Relaxed structures from a DFT study of these cases:
- Si3H8 adsorbed on amorphous Si2N2O with 1.7 NH2, 3.4 OH and 3.4 NH per nm²
- the reaction O-H* + Si3H8 → O-SiH(SiH3)2* + H2 on amorphous Si2N2O with 1.7 NH2, 3.4 OH and 3.4 NH per nm²
- the reaction O-H* + Si3H8 → O-SiH2(SiH3)* + SiH4 on amorphous Si2N2O with 1.7 NH2, 3.4 OH and 3.4 NH per nm²
- the reaction N-H* + Si3H8 → N-SiH(SiH3)2* + H2 on amorphous Si2N2O with 1.7 NH2, 3.4 OH and 3.4 NH per nm²
- the reaction N-H* + Si3H8 → N-SiH2(SiH3)* + SiH4 on amorphous Si2N2O with 1.7 NH2, 3.4 OH and 3.4 NH per nm²

They can include metastable forms and reference structures, such as a clean host or a free molecule. Learned potentials proposed many of the starting structures, and made any amorphous part.

A slab (H32N38O18Si38), relaxed in r2SCAN+rVV10 with the first 43 atoms held:
126
Lattice="10.922 0 0 0.0679 10.7905 0 0 0 32.5" pbc="T T F"
H 0.708 9.594 6
H 10.115 7.177 6.79
N 0.896 10.101 6.853
H 7.608 5.787 6.981
H 4.85 7.588 7.139
H 3.106 3.447 7.18
H 0.412 4.178 7.15
H 6.426 8.573 7.28
H 3.903 5.499 7.486
H 7.761 3.693 7.649
O 9.733 1.228 7.785
H 4.053 0.94 7.923
N 7.094 8.241 7.956
Si 10.594 10.637 7.956
N 2.712 3.195 8.079
Si 4.576 6.609 8.206
Si 7.427 6.565 8.23
Si 10.137 7.73 8.165
N 9.49 9.339 8.226
N 7.232 0.273 8.261
Si 1.631 9.395 8.302
H 3.095 9.39 8.338
N 7.762 3.068 8.436
Si 1.142 3.917 8.402
H 6.286 0.528 8.525
Si 8.35 1.5 8.583
N 0.922 7.84 8.628
Si 3.59 1.934 8.909
Si 7.85 9.495 8.861
N 6.018 6.035 9.082
N 8.939 6.819 9.06
N 0.775 10.541 9.269
N 3.588 7.161 9.469
O 0.424 2.97 9.571
N 1.164 5.246 9.554
Si 1.85 6.815 9.665
O 4.874 2.335 9.835
O 2.588 1.441 10.069
Si 8.107 3.356 10.133
N 8.503 1.684 10.304
N 9.365 4.446 10.44
Si 9.002 6.091 10.548
Si 0.161 4.258 10.594
Si 1.457 0.44 10.608
N 7.653 9.661 10.611
Si 6.163 5.468 10.73
N 6.687 3.829 10.953
Si 3.832 7.176 11.186
Si 7.767 0.539 11.259
Si 5.566 2.568 11.29
O 10.336 6.61 11.289
N 2.101 7.256 11.346
O 2.449 10.034 11.269
N 7.524 6.309 11.392
O 4.797 5.893 11.499
N 0.434 1.041 11.888
N 6.269 1.114 11.978
O 4.386 8.377 12.134
Si 1.803 8.781 12.066
N 0.133 9.11 12.075
O 4.593 3.365 12.294
N 0.425 4.021 12.319
Si 7.96 9.208 12.318
N 8.797 10.728 12.539
Si 10.425 7.639 12.553
Si 10.466 10.615 12.685
Si 0.835 2.421 12.867
Si 8.012 6.409 13.035
N 8.826 7.915 12.974
N 2.453 2.233 13.333
N 6.628 9.331 13.409
Si 5.918 0.176 13.452
Si 3.687 3.373 13.605
Si 10.749 5.071 13.712
N 0.366 6.74 13.701
N 2.305 8.679 13.717
Si 3.977 8.978 13.65
N 8.988 5.15 13.752
N 4.306 10.681 13.755
O 3.199 4.822 14.114
O 10.899 2.15 14.258
N 6.885 6.45 14.303
O 10.718 10.474 14.315
Si 3.245 1.129 14.417
O 6.594 0.973 14.729
Si 6.44 8.088 14.69
O 6.799 3.7 14.831
Si 1.373 7.671 14.778
N 4.381 2.414 14.876
N 4.768 8.194 14.932
Si 7.71 5.045 14.985
N 0.626 4.565 15.143
Si 0.333 0.886 15.23
H 4.239 7.429 15.349
Si 6.031 2.367 15.375
N 2.015 0.677 15.519
Si 2.257 5.011 15.468
H 10.78 9.088 15.52
H 0.331 3.702 15.569
N 2.355 6.681 15.782
O 0.501 8.476 15.902
O 7.363 8.468 15.993
H 7.371 9.402 16.221
H 2.284 10.745 16.202
H 3.366 3.391 16.468
N 8.16 5.191 16.608
H 9.548 1.04 16.653
O 10.509 1.001 16.662
O 2.821 4.151 16.724
H 2.198 6.916 16.757
H 8.771 5.954 16.867
H 5.28 6.311 17.033
N 6.354 2.298 17.05
H 8.374 4.358 17.137
H 5.358 10.125 17.303
H 3.104 9.283 17.414
H 6.015 1.508 17.58
H 6.227 3.147 17.585
Si 4.44 9.238 18.068
Si 5.203 7.04 18.323
H 8.326 7.62 18.729
H 4.169 6.364 19.159
H 4.285 9.836 19.423
Si 7.232 6.95 19.475
H 7.62 5.541 19.741
H 7.069 7.635 20.785

A slab (H32N38O18Si38), relaxed in r2SCAN+rVV10 with the first 43 atoms held:
126
Lattice="10.922 0 0 0.0679 10.7905 0 0 0 32.5" pbc="T T F"
H 0.708 9.594 6
H 10.115 7.177 6.79
N 0.896 10.101 6.853
H 7.608 5.787 6.981
H 4.85 7.588 7.139
H 3.106 3.447 7.18
H 0.412 4.178 7.15
H 6.426 8.573 7.28
H 3.903 5.499 7.486
H 7.761 3.693 7.649
O 9.733 1.228 7.785
H 4.053 0.94 7.923
N 7.094 8.241 7.956
Si 10.594 10.637 7.956
N 2.712 3.195 8.079
Si 4.576 6.609 8.206
Si 7.427 6.565 8.23
Si 10.137 7.73 8.165
N 9.49 9.339 8.226
N 7.232 0.273 8.261
Si 1.631 9.395 8.302
H 3.095 9.39 8.338
N 7.762 3.068 8.436
Si 1.142 3.917 8.402
H 6.286 0.528 8.525
Si 8.35 1.5 8.583
N 0.922 7.84 8.628
Si 3.59 1.934 8.909
Si 7.85 9.495 8.861
N 6.018 6.035 9.082
N 8.939 6.819 9.06
N 0.775 10.541 9.269
N 3.588 7.161 9.469
O 0.424 2.97 9.571
N 1.164 5.246 9.554
Si 1.85 6.815 9.665
O 4.874 2.335 9.835
O 2.588 1.441 10.069
Si 8.107 3.356 10.133
N 8.503 1.684 10.304
N 9.365 4.446 10.44
Si 9.002 6.091 10.548
Si 0.161 4.258 10.594
Si 1.458 0.44 10.608
N 7.65 9.658 10.615
Si 6.161 5.466 10.728
N 6.686 3.828 10.955
Si 3.834 7.179 11.188
Si 7.764 0.538 11.256
Si 5.566 2.565 11.292
O 10.336 6.608 11.29
N 2.103 7.258 11.347
O 2.45 10.036 11.271
N 7.521 6.312 11.383
O 4.796 5.893 11.499
N 0.432 1.041 11.885
N 6.265 1.109 11.972
O 4.39 8.379 12.138
Si 1.805 8.782 12.067
N 0.134 9.11 12.072
O 4.596 3.36 12.303
N 0.425 4.017 12.32
Si 7.956 9.215 12.329
Si 10.424 7.642 12.55
N 8.797 10.732 12.537
Si 10.464 10.615 12.68
Si 0.835 2.415 12.868
Si 8.001 6.418 13.022
N 8.825 7.918 12.973
N 2.452 2.227 13.336
N 6.636 9.341 13.439
Si 5.927 0.19 13.467
Si 3.68 3.371 13.608
Si 10.746 5.073 13.699
N 8.984 5.156 13.739
N 0.365 6.741 13.698
N 2.307 8.679 13.719
Si 3.983 8.981 13.656
N 4.313 10.687 13.767
O 3.171 4.818 14.109
O 10.9 2.148 14.261
N 6.875 6.453 14.283
O 10.719 10.47 14.308
Si 3.244 1.128 14.43
O 6.608 1.036 14.701
Si 6.436 8.09 14.712
Si 1.374 7.67 14.775
N 4.365 2.426 14.896
O 6.733 3.769 14.887
N 4.763 8.195 14.941
Si 7.722 5.057 14.97
Si 0.326 0.879 15.232
N 0.59 4.575 15.153
Si 6.018 2.389 15.392
H 4.234 7.434 15.363
N 2.008 0.673 15.524
H 0.318 3.681 15.53
Si 2.233 5.001 15.465
H 10.797 9.107 15.502
N 2.342 6.67 15.787
O 0.49 8.47 15.893
O 7.289 8.493 16.053
H 2.271 10.737 16.205
H 3.334 3.356 16.422
H 7.843 7.786 16.406
N 8.337 5.269 16.543
H 9.325 5.479 16.616
H 9.535 0.91 16.654
O 10.495 0.973 16.66
O 2.784 4.107 16.703
H 5.315 5.913 16.775
H 2.193 6.912 16.761
H 5.02 10.455 16.789
N 6.355 2.281 17.06
H 8.064 4.62 17.267
H 6.197 1.394 17.514
H 6.061 3.032 17.669
H 3.116 9.308 17.709
Si 4.457 9.872 18.031
Si 5.197 6.109 18.242
H 3.779 5.939 18.642
H 5.99 5.035 18.905
H 7.265 8.547 18.862
H 4.181 0.193 19
Si 5.822 8.23 18.991
H 5.49 8.218 20.446

A slab (H32N38O18Si38), relaxed in r2SCAN+rVV10 with the first 43 atoms held:
126
Lattice="10.922 0 0 0.0679 10.7905 0 0 0 32.5" pbc="T T F"
H 0.708 9.594 6
H 10.115 7.177 6.79
N 0.896 10.101 6.853
H 7.608 5.787 6.981
H 4.85 7.588 7.139
H 3.106 3.447 7.18
H 0.412 4.178 7.15
H 6.426 8.573 7.28
H 3.903 5.499 7.486
H 7.761 3.693 7.649
O 9.733 1.228 7.785
H 4.053 0.94 7.923
N 7.094 8.241 7.956
Si 10.594 10.637 7.956
N 2.712 3.195 8.079
Si 4.576 6.609 8.206
Si 7.427 6.565 8.23
Si 10.137 7.73 8.165
N 9.49 9.339 8.226
N 7.232 0.273 8.261
Si 1.631 9.395 8.302
H 3.095 9.39 8.338
N 7.762 3.068 8.436
Si 1.142 3.917 8.402
H 6.286 0.528 8.525
Si 8.35 1.5 8.583
N 0.922 7.84 8.628
Si 3.59 1.934 8.909
Si 7.85 9.495 8.861
N 6.018 6.035 9.082
N 8.939 6.819 9.06
N 0.775 10.541 9.269
N 3.588 7.161 9.469
O 0.424 2.97 9.571
N 1.164 5.246 9.554
Si 1.85 6.815 9.665
O 4.874 2.335 9.835
O 2.588 1.441 10.069
Si 8.107 3.356 10.133
N 8.503 1.684 10.304
N 9.365 4.446 10.44
Si 9.002 6.091 10.548
Si 0.161 4.258 10.594
Si 1.457 0.441 10.608
N 7.65 9.658 10.615
Si 6.161 5.466 10.728
N 6.686 3.828 10.954
Si 3.834 7.181 11.187
Si 7.764 0.537 11.255
Si 5.567 2.565 11.291
O 10.337 6.608 11.289
N 2.103 7.258 11.347
O 2.449 10.036 11.27
N 7.522 6.309 11.384
O 4.796 5.894 11.498
N 0.432 1.042 11.886
N 6.266 1.108 11.97
O 4.39 8.383 12.136
Si 1.803 8.782 12.066
N 0.132 9.109 12.073
O 4.6 3.363 12.304
N 0.423 4.019 12.322
Si 7.956 9.214 12.331
N 8.797 10.731 12.536
Si 10.421 7.641 12.55
Si 10.465 10.616 12.681
Si 0.835 2.417 12.868
Si 7.998 6.411 13.025
N 8.822 7.913 12.973
N 2.453 2.232 13.331
N 6.639 9.344 13.44
Si 5.93 0.192 13.467
Si 3.681 3.377 13.606
Si 10.748 5.073 13.705
N 0.364 6.741 13.698
N 2.308 8.684 13.717
Si 3.984 8.987 13.654
N 8.983 5.153 13.751
N 4.315 10.692 13.77
O 3.175 4.826 14.106
O 10.903 2.15 14.263
N 6.863 6.445 14.277
O 10.723 10.473 14.308
Si 3.244 1.135 14.428
O 6.611 1.044 14.697
Si 6.443 8.089 14.711
Si 1.37 7.677 14.772
N 4.362 2.434 14.894
N 4.767 8.2 14.937
O 6.739 3.771 14.957
Si 7.723 5.067 14.988
Si 0.329 0.88 15.234
N 0.603 4.575 15.156
H 4.239 7.43 15.344
Si 6.008 2.379 15.41
N 2.012 0.684 15.526
H 0.331 3.682 15.538
Si 2.243 5.016 15.464
H 10.778 9.1 15.504
N 2.342 6.684 15.785
O 0.481 8.471 15.89
O 7.323 8.475 16.037
H 2.284 10.764 16.223
H 3.349 3.385 16.44
H 7.81 7.734 16.418
N 8.356 5.332 16.544
H 9.349 5.514 16.61
H 9.542 0.889 16.663
O 10.501 0.972 16.663
O 2.822 4.154 16.715
H 2.159 6.916 16.757
H 5.311 6.233 16.996
N 6.287 2.196 17.082
H 8.047 4.763 17.318
H 5.292 10.029 17.317
H 3.026 9.187 17.439
H 6.161 1.276 17.479
H 5.95 2.897 17.725
Si 4.374 9.142 18.069
Si 5.088 6.923 18.295
H 2.12 5.974 18.961
H 6.376 6.905 19.043
H 4.221 9.687 19.447
Si 3.471 5.785 19.549
H 3.76 4.334 19.662
H 3.456 6.373 20.914

A slab (H32N38O18Si38), relaxed in r2SCAN+rVV10 with the first 43 atoms held:
126
Lattice="10.922 0 0 0.0679 10.7905 0 0 0 32.5" pbc="T T F"
H 0.708 9.594 6
H 10.115 7.177 6.79
N 0.896 10.101 6.853
H 7.608 5.787 6.981
H 4.85 7.588 7.139
H 3.106 3.447 7.18
H 0.412 4.178 7.15
H 6.426 8.573 7.28
H 3.903 5.499 7.486
H 7.761 3.693 7.649
O 9.733 1.228 7.785
H 4.053 0.94 7.923
N 7.094 8.241 7.956
Si 10.594 10.637 7.956
N 2.712 3.195 8.079
Si 4.576 6.609 8.206
Si 7.427 6.565 8.23
Si 10.137 7.73 8.165
N 9.49 9.339 8.226
N 7.232 0.273 8.261
Si 1.631 9.395 8.302
H 3.095 9.39 8.338
N 7.762 3.068 8.436
Si 1.142 3.917 8.402
H 6.286 0.528 8.525
Si 8.35 1.5 8.583
N 0.922 7.84 8.628
Si 3.59 1.934 8.909
Si 7.85 9.495 8.861
N 6.018 6.035 9.082
N 8.939 6.819 9.06
N 0.775 10.541 9.269
N 3.588 7.161 9.469
O 0.424 2.97 9.571
N 1.164 5.246 9.554
Si 1.85 6.815 9.665
O 4.874 2.335 9.835
O 2.588 1.441 10.069
Si 8.107 3.356 10.133
N 8.503 1.684 10.304
N 9.365 4.446 10.44
Si 9.002 6.091 10.548
Si 0.161 4.258 10.594
Si 1.458 0.44 10.608
N 7.655 9.656 10.611
Si 6.164 5.468 10.731
N 6.686 3.829 10.954
Si 3.833 7.177 11.187
Si 7.765 0.537 11.256
Si 5.566 2.566 11.291
O 10.337 6.614 11.284
N 2.102 7.259 11.346
O 2.451 10.037 11.271
N 7.524 6.313 11.394
O 4.798 5.894 11.501
N 0.431 1.04 11.885
N 6.265 1.107 11.969
O 4.386 8.376 12.139
Si 1.809 8.783 12.069
N 0.138 9.111 12.084
O 4.594 3.361 12.299
N 0.429 4.018 12.316
Si 7.959 9.208 12.321
N 8.797 10.728 12.536
Si 10.431 7.637 12.551
Si 10.464 10.617 12.683
Si 0.836 2.418 12.862
Si 8.014 6.415 13.036
N 8.834 7.919 12.982
N 2.451 2.224 13.328
N 6.633 9.33 13.416
Si 5.927 0.18 13.458
Si 3.679 3.37 13.605
N 8.993 5.149 13.743
Si 10.754 5.065 13.705
N 0.375 6.73 13.691
N 2.309 8.679 13.721
Si 3.984 8.978 13.658
N 4.312 10.682 13.767
O 3.181 4.818 14.112
O 10.895 2.158 14.252
N 6.91 6.461 14.319
O 10.712 10.488 14.319
Si 3.242 1.126 14.423
O 6.608 1.018 14.697
Si 6.441 8.097 14.713
O 6.723 3.748 14.825
Si 1.373 7.665 14.773
N 4.361 2.419 14.887
N 4.769 8.193 14.942
Si 7.724 5.025 14.975
N 0.613 4.567 15.149
Si 0.326 0.903 15.234
Si 6.015 2.38 15.369
H 4.245 7.423 15.355
H 10.86 9.171 15.424
N 2.006 0.685 15.524
Si 2.248 5.007 15.472
H 0.31 3.708 15.577
N 2.343 6.677 15.785
O 0.459 8.476 15.858
O 7.23 8.562 16.072
H 8.149 8.296 16.159
H 2.276 10.775 16.231
H 3.339 3.374 16.459
N 8.284 5.062 16.568
H 9.537 0.99 16.658
O 10.499 1.013 16.663
O 2.817 4.147 16.725
H 9.168 5.496 16.79
H 2.224 6.928 16.761
N 6.347 2.285 17.043
H 5.358 6.32 17.06
H 8.103 4.265 17.162
H 5.257 10.172 17.251
H 6.22 1.386 17.487
H 3.071 9.184 17.492
H 5.985 3.011 17.646
Si 4.443 9.244 18.073
Si 5.349 7.099 18.326
H 8.516 7.698 18.49
H 4.425 6.388 19.259
Si 7.455 7.101 19.338
H 4.307 9.836 19.434
H 7.857 5.715 19.693
H 7.378 7.887 20.599

A slab (H32N38O18Si38), relaxed in r2SCAN+rVV10 with the first 43 atoms held:
126
Lattice="10.922 0 0 0.0679 10.7905 0 0 0 32.5" pbc="T T F"
H 0.708 9.594 6
H 10.115 7.177 6.79
N 0.896 10.101 6.853
H 7.608 5.787 6.981
H 4.85 7.588 7.139
H 3.106 3.447 7.18
H 0.412 4.178 7.15
H 6.426 8.573 7.28
H 3.903 5.499 7.486
H 7.761 3.693 7.649
O 9.733 1.228 7.785
H 4.053 0.94 7.923
N 7.094 8.241 7.956
Si 10.594 10.637 7.956
N 2.712 3.195 8.079
Si 4.576 6.609 8.206
Si 7.427 6.565 8.23
Si 10.137 7.73 8.165
N 9.49 9.339 8.226
N 7.232 0.273 8.261
Si 1.631 9.395 8.302
H 3.095 9.39 8.338
N 7.762 3.068 8.436
Si 1.142 3.917 8.402
H 6.286 0.528 8.525
Si 8.35 1.5 8.583
N 0.922 7.84 8.628
Si 3.59 1.934 8.909
Si 7.85 9.495 8.861
N 6.018 6.035 9.082
N 8.939 6.819 9.06
N 0.775 10.541 9.269
N 3.588 7.161 9.469
O 0.424 2.97 9.571
N 1.164 5.246 9.554
Si 1.85 6.815 9.665
O 4.874 2.335 9.835
O 2.588 1.441 10.069
Si 8.107 3.356 10.133
N 8.503 1.684 10.304
N 9.365 4.446 10.44
Si 9.002 6.091 10.548
Si 0.161 4.258 10.594
Si 1.459 0.439 10.609
N 7.656 9.656 10.609
Si 6.164 5.468 10.731
N 6.687 3.829 10.955
Si 3.831 7.174 11.189
Si 7.764 0.537 11.255
Si 5.566 2.566 11.29
O 10.334 6.617 11.286
N 2.101 7.257 11.347
O 2.451 10.034 11.272
N 7.525 6.314 11.394
O 4.797 5.89 11.499
N 0.432 1.038 11.887
N 6.262 1.105 11.965
O 4.384 8.367 12.149
Si 1.81 8.781 12.073
N 0.139 9.11 12.093
O 4.593 3.359 12.299
N 0.426 4.019 12.316
Si 7.96 9.205 12.314
N 8.796 10.725 12.534
Si 10.431 7.635 12.556
Si 10.463 10.617 12.685
Si 0.834 2.42 12.862
Si 8.014 6.413 13.037
N 8.833 7.919 12.988
N 2.45 2.225 13.328
Si 5.92 0.175 13.45
N 6.627 9.326 13.401
Si 3.681 3.367 13.606
Si 10.748 5.062 13.712
N 0.374 6.726 13.695
N 2.308 8.673 13.726
Si 3.982 8.971 13.667
N 8.988 5.151 13.752
N 4.307 10.676 13.764
O 3.185 4.815 14.115
O 10.885 2.161 14.245
N 6.896 6.462 14.309
O 10.702 10.491 14.325
Si 3.24 1.124 14.422
O 6.605 1.002 14.692
Si 6.441 8.102 14.699
O 6.738 3.725 14.78
Si 1.372 7.658 14.777
N 4.366 2.412 14.885
Si 7.7 5.027 14.973
N 4.774 8.194 14.959
N 0.62 4.559 15.146
Si 0.319 0.913 15.233
Si 6.024 2.373 15.354
H 4.257 7.418 15.369
H 10.889 9.19 15.41
N 1.998 0.689 15.519
Si 2.25 5.002 15.475
H 0.296 3.725 15.607
N 2.344 6.672 15.789
O 0.459 8.48 15.855
H 8.229 8.61 15.943
O 7.271 8.586 16.033
H 2.261 10.772 16.221
H 3.337 3.369 16.472
N 8.169 5.066 16.589
H 9.534 1.017 16.668
O 10.496 1.024 16.664
O 2.822 4.149 16.731
H 2.232 6.924 16.765
H 8.874 5.7 16.93
H 4.972 10.439 16.949
N 6.384 2.299 17.023
H 8.116 4.218 17.135
H 6.229 1.415 17.487
H 5.54 6.682 17.469
H 2.934 9.267 17.469
H 6.057 3.052 17.614
Si 4.299 9.595 17.969
H 8.756 7.588 18.455
Si 5.544 7.705 18.546
H 7.9 9.831 18.647
Si 7.705 8.425 19.089
H 4.126 10.429 19.192
H 4.888 7.103 19.741
H 7.913 8.384 20.56

A slab (H32N38O18Si38), relaxed in r2SCAN+rVV10 with the first 43 atoms held:
126
Lattice="10.922 0 0 0.0679 10.7905 0 0 0 32.5" pbc="T T F"
H 0.708 9.594 6
H 10.115 7.177 6.79
N 0.896 10.101 6.853
H 7.608 5.787 6.981
H 4.85 7.588 7.139
H 3.106 3.447 7.18
H 0.412 4.178 7.15
H 6.426 8.573 7.28
H 3.903 5.499 7.486
H 7.761 3.693 7.649
O 9.733 1.228 7.785
H 4.053 0.94 7.923
N 7.094 8.241 7.956
Si 10.594 10.637 7.956
N 2.712 3.195 8.079
Si 4.576 6.609 8.206
Si 7.427 6.565 8.23
Si 10.137 7.73 8.165
N 9.49 9.339 8.226
N 7.232 0.273 8.261
Si 1.631 9.395 8.302
H 3.095 9.39 8.338
N 7.762 3.068 8.436
Si 1.142 3.917 8.402
H 6.286 0.528 8.525
Si 8.35 1.5 8.583
N 0.922 7.84 8.628
Si 3.59 1.934 8.909
Si 7.85 9.495 8.861
N 6.018 6.035 9.082
N 8.939 6.819 9.06
N 0.775 10.541 9.269
N 3.588 7.161 9.469
O 0.424 2.97 9.571
N 1.164 5.246 9.554
Si 1.85 6.815 9.665
O 4.874 2.335 9.835
O 2.588 1.441 10.069
Si 8.107 3.356 10.133
N 8.503 1.684 10.304
N 9.365 4.446 10.44
Si 9.002 6.091 10.548
Si 0.161 4.258 10.594
Si 1.456 0.442 10.608
N 7.652 9.659 10.616
Si 6.16 5.466 10.728
N 6.686 3.828 10.954
Si 3.834 7.181 11.188
Si 7.765 0.538 11.257
Si 5.566 2.565 11.291
O 10.335 6.607 11.292
N 2.102 7.258 11.346
O 2.447 10.036 11.271
N 7.522 6.31 11.382
O 4.796 5.896 11.499
N 0.429 1.042 11.886
N 6.267 1.11 11.973
O 4.389 8.383 12.136
Si 1.802 8.782 12.066
N 0.13 9.109 12.072
O 4.595 3.366 12.296
N 0.42 4.019 12.323
Si 7.956 9.214 12.331
N 8.797 10.731 12.54
Si 10.42 7.641 12.552
Si 10.465 10.615 12.682
Si 0.832 2.416 12.869
Si 7.997 6.411 13.022
N 8.82 7.913 12.976
N 2.452 2.231 13.326
N 6.638 9.343 13.44
Si 5.93 0.193 13.468
Si 3.677 3.38 13.599
Si 10.746 5.074 13.706
N 0.362 6.742 13.701
N 2.306 8.684 13.717
Si 3.981 8.988 13.653
N 8.981 5.153 13.75
N 4.314 10.694 13.762
O 3.168 4.826 14.101
O 10.907 2.148 14.268
N 6.856 6.442 14.268
O 10.728 10.472 14.309
Si 3.247 1.137 14.42
O 6.608 1.041 14.701
Si 6.431 8.083 14.702
Si 1.371 7.676 14.775
N 4.362 2.436 14.884
N 4.763 8.206 14.937
O 6.739 3.769 14.952
Si 7.718 5.068 14.984
Si 0.336 0.877 15.237
N 0.598 4.578 15.158
Si 6.003 2.38 15.41
H 4.229 7.458 15.376
N 2.021 0.684 15.524
H 0.332 3.681 15.534
Si 2.242 5.014 15.465
H 10.79 9.107 15.512
N 2.345 6.682 15.785
O 0.49 8.474 15.897
O 7.314 8.442 16.041
H 2.299 10.779 16.233
H 3.336 3.372 16.429
H 7.837 7.693 16.363
N 8.35 5.357 16.538
H 9.354 5.482 16.6
H 9.57 0.837 16.702
O 10.524 0.963 16.672
O 2.814 4.142 16.709
H 2.184 6.915 16.76
N 6.264 2.2 17.082
H 5.388 6.204 17.05
H 8.012 4.825 17.326
H 6.216 1.27 17.472
H 4.935 9.783 17.456
H 5.895 2.875 17.735
H 8.188 10.658 17.987
Si 5.085 6.742 18.402
H 8.653 8.342 18.504
Si 5.518 9.036 18.603
H 3.662 6.451 18.717
Si 7.802 9.509 18.845
H 5.928 5.997 19.377
H 4.802 9.496 19.828
H 8.089 9.886 20.255

A slab (H30N38O18Si38), relaxed in r2SCAN+rVV10 with the first 43 atoms held:
124
Lattice="10.922 0 0 0.0679 10.7905 0 0 0 32.5" pbc="T T F"
H 0.708 9.594 6
H 10.115 7.177 6.79
N 0.896 10.101 6.853
H 7.609 5.787 6.981
H 4.85 7.588 7.139
H 3.106 3.447 7.18
H 0.412 4.178 7.151
H 6.426 8.573 7.28
H 3.903 5.499 7.486
H 7.761 3.693 7.649
O 9.733 1.228 7.785
H 4.053 0.94 7.923
N 7.094 8.241 7.956
Si 10.594 10.637 7.956
N 2.712 3.195 8.079
Si 4.576 6.609 8.206
Si 7.427 6.565 8.23
Si 10.137 7.73 8.165
N 9.49 9.339 8.226
N 7.232 0.273 8.261
Si 1.631 9.395 8.302
H 3.095 9.39 8.338
N 7.762 3.069 8.437
Si 1.142 3.917 8.402
H 6.286 0.528 8.525
Si 8.35 1.501 8.583
N 0.922 7.84 8.628
Si 3.59 1.934 8.909
Si 7.85 9.495 8.861
N 6.018 6.035 9.082
N 8.939 6.819 9.06
N 0.775 10.541 9.269
N 3.588 7.161 9.469
O 0.424 2.97 9.571
N 1.164 5.246 9.554
Si 1.85 6.815 9.665
O 4.874 2.335 9.835
O 2.588 1.441 10.069
Si 8.107 3.356 10.133
N 8.503 1.684 10.305
N 9.365 4.446 10.44
Si 9.002 6.091 10.548
Si 0.161 4.258 10.594
Si 1.458 0.441 10.608
N 7.649 9.66 10.614
Si 6.163 5.467 10.73
N 6.686 3.828 10.955
Si 3.833 7.177 11.188
Si 7.763 0.54 11.258
Si 5.565 2.566 11.291
O 10.337 6.609 11.287
N 2.103 7.258 11.346
O 2.452 10.036 11.269
N 7.523 6.313 11.388
O 4.797 5.893 11.499
N 0.43 1.041 11.883
N 6.266 1.111 11.98
O 4.39 8.374 12.144
Si 1.803 8.783 12.064
N 0.133 9.111 12.068
O 4.585 3.361 12.29
N 0.423 4.02 12.319
Si 7.96 9.213 12.324
Si 10.428 7.641 12.548
N 8.795 10.732 12.538
Si 10.464 10.615 12.679
Si 0.829 2.418 12.865
Si 8.012 6.42 13.028
N 8.831 7.921 12.973
N 2.446 2.225 13.33
N 6.642 9.335 13.436
Si 5.925 0.183 13.468
Si 3.675 3.37 13.599
Si 10.746 5.072 13.708
N 8.986 5.159 13.744
N 0.367 6.74 13.698
N 2.301 8.683 13.717
Si 3.973 8.981 13.656
N 4.31 10.682 13.763
O 3.18 4.819 14.102
O 10.888 2.149 14.252
N 6.887 6.465 14.294
O 10.716 10.469 14.308
Si 3.24 1.127 14.423
O 6.596 1.006 14.724
Si 6.428 8.092 14.701
O 6.743 3.734 14.764
Si 1.37 7.671 14.777
N 4.364 2.42 14.879
N 4.754 8.193 14.946
Si 7.698 5.039 14.96
N 0.615 4.565 15.142
Si 0.321 0.885 15.224
Si 6.02 2.396 15.355
H 4.221 7.423 15.351
N 2.002 0.679 15.517
Si 2.248 5.007 15.462
H 10.794 9.103 15.512
H 0.309 3.709 15.575
N 2.352 6.676 15.776
O 0.498 8.476 15.899
O 7.245 8.499 16.061
H 2.268 10.757 16.211
H 3.343 3.375 16.455
N 8.157 5.115 16.583
H 9.539 0.983 16.666
O 10.502 0.989 16.658
O 2.823 4.151 16.717
H 2.225 6.919 16.753
H 4.535 0.054 16.881
H 8.887 5.752 16.865
N 6.379 2.39 17.025
H 8.181 4.258 17.116
H 6.19 1.557 17.561
H 6.116 3.204 17.564
Si 6.771 8.635 17.632
H 3.495 8.866 17.682
Si 4.698 9.72 17.851
H 6.632 7.285 18.254
H 8.315 0.459 18.494
H 9.757 9.273 18.615
Si 8.393 9.804 18.85
H 4.628 10.325 19.212
H 8.047 9.69 20.292
